Relaxed structures: R-3m Bi4Se3(0001) on Pm-3m Ni3Si(111)

4 cells of Bi4Se3(0001) on 3 of Ni3Si(111), with [11-20] along [1-21]; the film is strained by −0.9% and −0.9% in the plane and +1.9% along its normal. The learned potential PET-MAD placed the film on the substrate, for up to three pairs of terminations. DFT then relaxed up to 6 Å on each side of the interface, with the rest of the substrate held and the rest of the film rigid, and the same atoms of each slab alone.

The interface (16 Bi, 54 Ni, 12 Se and 18 Si atoms), relaxed in r2SCAN+rVV10:
100
Lattice="0 8.4701 0 -7.3353 -4.235 0 0 0 38.4" pbc="T T F"
Ni -7.333 -2.803 7.386
Si -4.891 -2.818 7.395
Ni -6.12 -0.71 7.384
Ni -3.648 -0.71 7.391
Ni -1.23 -0.71 7.384
Ni -4.888 1.432 7.386
Si -2.446 1.417 7.395
Ni -6.093 3.525 7.391
Ni -3.675 3.525 7.384
Ni -1.203 3.525 7.391
Ni -2.443 5.667 7.386
Si -0.001 5.652 7.395
Si -7.331 -1.409 9.331
Si -2.441 -1.409 9.331
Si -4.886 2.826 9.331
Ni -6.12 -3.525 9.37
Ni -4.891 -1.407 9.368
Ni -6.117 0.707 9.365
Ni -3.675 0.71 9.37
Ni -1.227 0.707 9.365
Ni -2.446 2.828 9.368
Ni -3.672 4.942 9.365
Ni -1.23 4.945 9.37
Ni -0.001 7.063 9.368
Ni -6.115 -2.114 11.343
Ni -3.667 -2.118 11.341
Ni -2.447 -0.001 11.341
Ni -6.112 2.117 11.341
Ni -3.67 2.121 11.343
Ni -1.222 2.117 11.341
Ni -4.893 4.234 11.341
Ni -0.002 4.234 11.341
Ni -1.225 6.356 11.343
Si -7.334 -4.233 11.35
Si -4.889 0.002 11.35
Si -2.444 4.237 11.35
Ni -7.332 -2.817 13.343
Si -4.89 -2.821 13.296
Ni -3.667 -0.709 13.34
Si -7.333 1.413 13.301
Si -2.444 1.414 13.291
Ni -3.671 3.53 13.34
Ni -6.116 -0.7 13.355
Ni -4.895 1.418 13.352
Ni -6.109 3.529 13.359
Ni -1.217 3.537 13.352
Ni -2.441 5.652 13.357
Ni -1.221 7.762 13.351
Ni -6.105 -3.511 15.33
Ni -4.882 -1.422 15.323
Si -2.439 -1.398 15.349
Ni -6.116 0.717 15.348
Ni -3.644 0.714 15.315
Ni -1.233 0.72 15.319
Ni -7.334 2.812 15.344
Ni -2.445 2.805 15.316
Ni -3.681 4.935 15.32
Ni -1.208 4.95 15.346
Si -4.876 2.819 15.364
Si -0.001 2.819 15.359
Si -4.846 0.012 17.189
Si -0.015 0.025 17.191
Si -2.443 4.199 17.184
Ni -4.897 4.248 17.349
Ni -3.655 6.335 17.317
Ni -6.088 -2.103 17.36
Ni -7.33 0.005 17.369
Ni -2.431 -0.001 17.368
Ni -6.097 2.119 17.376
Ni -3.668 2.117 17.38
Ni -1.214 2.134 17.365
Ni -1.204 6.366 17.373
Bi -6.552 -0.978 19.744
Bi -5.527 3.303 19.721
Bi -2.56 6.25 19.687
Bi -2.367 1.41 19.775
Bi -0.087 5.711 21.425
Bi -7.256 -3.345 21.535
Bi -4.124 -0.392 21.533
Bi -3.086 3.818 21.518
Se -4.874 1.404 24.218
Se -1.157 3.46 24.223
Se -4.858 5.605 24.223
Se -1.217 7.705 24.232
Bi -6.084 -0.753 25.773
Bi -2.416 1.364 25.773
Bi -6.084 3.482 25.773
Bi -2.416 5.599 25.773
Se -7.304 -2.867 27.615
Se -3.636 -0.749 27.615
Se -7.304 1.369 27.615
Se -3.636 3.486 27.615
Bi -4.855 1.374 29.529
Bi -1.187 3.491 29.529
Bi -4.855 5.609 29.529
Bi -1.187 7.726 29.529
Se -6.08 -0.744 31.015
Se -2.412 1.373 31.015
Se -6.08 3.491 31.015
Se -2.412 5.609 31.015

The strained slab of R-3m Bi4Se3(0001) alone (16 Bi and 12 Se atoms), relaxed in r2SCAN+rVV10:
28
Lattice="0 8.4701 0 -7.3353 -4.235 0 0 0 25.6" pbc="T T F"
Bi -6.029 -0.662 7.23
Bi -2.362 1.456 7.231
Bi -6.03 3.573 7.23
Bi -2.361 5.69 7.23
Bi -7.252 -2.78 8.961
Bi -3.585 -0.663 8.961
Bi -7.252 1.455 8.961
Bi -3.586 3.572 8.961
Se -4.819 1.425 11.623
Se -1.151 3.543 11.623
Se -4.818 5.66 11.623
Se -1.151 7.777 11.623
Bi -6.041 -0.694 13.159
Bi -2.374 1.423 13.159
Bi -6.041 3.541 13.159
Bi -2.374 5.658 13.159
Se -7.261 -2.808 15.001
Se -3.594 -0.69 15.001
Se -7.261 1.428 15.001
Se -3.594 3.545 15.001
Bi -4.813 1.433 16.915
Bi -1.145 3.55 16.915
Bi -4.813 5.668 16.915
Bi -1.145 7.785 16.915
Se -6.037 -0.685 18.402
Se -2.37 1.433 18.402
Se -6.037 3.55 18.402
Se -2.37 5.668 18.402

The interface (16 Bi, 54 Ni, 12 Se and 18 Si atoms), relaxed in r2SCAN+rVV10:
100
Lattice="0 8.4701 0 -7.3353 -4.235 0 0 0 38.4" pbc="T T F"
Ni -7.333 -2.803 7.543
Ni -6.12 -0.71 7.541
Ni -3.648 -0.71 7.548
Ni -1.23 -0.71 7.541
Ni -4.888 1.432 7.543
Ni -6.093 3.525 7.548
Ni -3.675 3.525 7.541
Ni -1.203 3.525 7.548
Ni -2.443 5.667 7.543
Si -4.891 -2.818 7.552
Si -2.446 1.417 7.552
Si -0.001 5.652 7.552
Ni -6.12 -3.525 9.526
Si -7.331 -1.409 9.488
Ni -4.891 -1.407 9.525
Si -2.441 -1.409 9.488
Ni -6.117 0.707 9.521
Ni -3.675 0.71 9.526
Ni -1.227 0.707 9.521
Si -4.886 2.826 9.488
Ni -2.446 2.828 9.525
Ni -3.672 4.942 9.521
Ni -1.23 4.945 9.526
Ni -0.001 7.063 9.525
Si -7.334 -4.233 11.507
Ni -6.115 -2.114 11.499
Ni -3.667 -2.118 11.498
Si -4.889 0.002 11.507
Ni -2.447 -0.001 11.498
Ni -6.112 2.117 11.498
Ni -3.67 2.121 11.499
Ni -1.222 2.117 11.498
Ni -4.893 4.234 11.498
Si -2.444 4.237 11.507
Ni -0.002 4.234 11.498
Ni -1.225 6.356 11.499
Si -2.447 1.413 13.431
Ni -7.327 -2.816 13.497
Si -4.892 -2.822 13.453
Ni -6.118 -0.701 13.521
Ni -3.673 -0.716 13.495
Ni -4.9 1.418 13.503
Ni -6.116 3.527 13.52
Ni -3.679 3.54 13.496
Ni -1.217 3.539 13.501
Si -0.001 5.648 13.456
Ni -2.442 5.651 13.522
Ni -1.223 7.757 13.502
Ni -3.648 0.716 15.444
Ni -1.244 0.722 15.444
Ni -2.453 2.801 15.441
Ni -6.109 -3.515 15.491
Ni -4.886 -1.423 15.492
Si -2.443 -1.403 15.524
Ni -6.122 0.726 15.51
Si -4.888 2.819 15.526
Si -0.007 2.824 15.525
Ni -3.683 4.943 15.491
Ni -1.204 4.94 15.51
Ni -0.015 7.042 15.508
Si -4.839 0.034 17.303
Si -0.055 0.03 17.305
Si -2.446 4.174 17.301
Ni -6.113 -2.115 17.525
Ni -3.67 -2.115 17.517
Ni -2.445 0.007 17.495
Ni -3.666 2.12 17.501
Ni -1.225 2.121 17.488
Ni -4.894 4.24 17.515
Ni -6.113 2.124 17.566
Ni -0.001 4.232 17.565
Ni -1.229 6.35 17.569
Se -6.418 -0.912 19.583
Se -2.436 1.411 19.626
Se -5.736 3.357 19.578
Se -2.495 6.025 19.585
Bi -0.02 1.249 21.206
Bi -0.028 5.668 21.155
Bi -3.749 -0.584 21.259
Bi -3.5 3.577 21.262
Se -4.907 1.554 23.032
Se -4.875 5.639 23.042
Se -1.315 7.665 23.038
Se -1.087 3.482 23.051
Bi -6.111 -0.728 24.969
Bi -2.443 1.39 24.969
Bi -6.111 3.508 24.969
Bi -2.443 5.625 24.969
Se -7.332 -2.843 26.49
Se -3.665 -0.726 26.49
Se -7.332 1.392 26.49
Se -3.665 3.509 26.49
Bi -4.893 1.387 29.16
Bi -1.226 3.505 29.16
Bi -4.893 5.622 29.16
Bi -1.226 7.74 29.16
Bi -6.116 -0.73 30.93
Bi -2.449 1.388 30.93
Bi -6.116 3.506 30.93
Bi -2.449 5.623 30.93

The strained slab of R-3m Bi4Se3(0001) alone (16 Bi and 12 Se atoms), relaxed in r2SCAN+rVV10:
28
Lattice="0 8.4701 0 -7.3353 -4.235 0 0 0 25.6" pbc="T T F"
Se -6.097 -0.693 7.177
Se -2.43 1.424 7.177
Se -6.097 3.542 7.177
Se -2.43 5.659 7.177
Bi -7.324 -2.818 8.671
Bi -3.656 -0.701 8.671
Bi -7.324 1.417 8.671
Bi -3.656 3.534 8.671
Se -4.873 -2.808 10.572
Se -1.206 -0.691 10.572
Se -4.873 1.427 10.572
Se -1.206 3.545 10.572
Bi -6.102 -0.701 12.442
Bi -2.435 1.417 12.442
Bi -6.102 3.534 12.442
Bi -2.435 5.652 12.442
Se -7.324 -2.816 13.963
Se -3.656 -0.699 13.963
Se -7.324 1.419 13.963
Se -3.656 3.536 13.963
Bi -4.885 1.414 16.633
Bi -1.217 3.531 16.633
Bi -4.885 5.649 16.633
Bi -1.217 7.766 16.633
Bi -6.108 -0.703 18.402
Bi -2.44 1.415 18.402
Bi -6.108 3.532 18.402
Bi -2.44 5.65 18.402
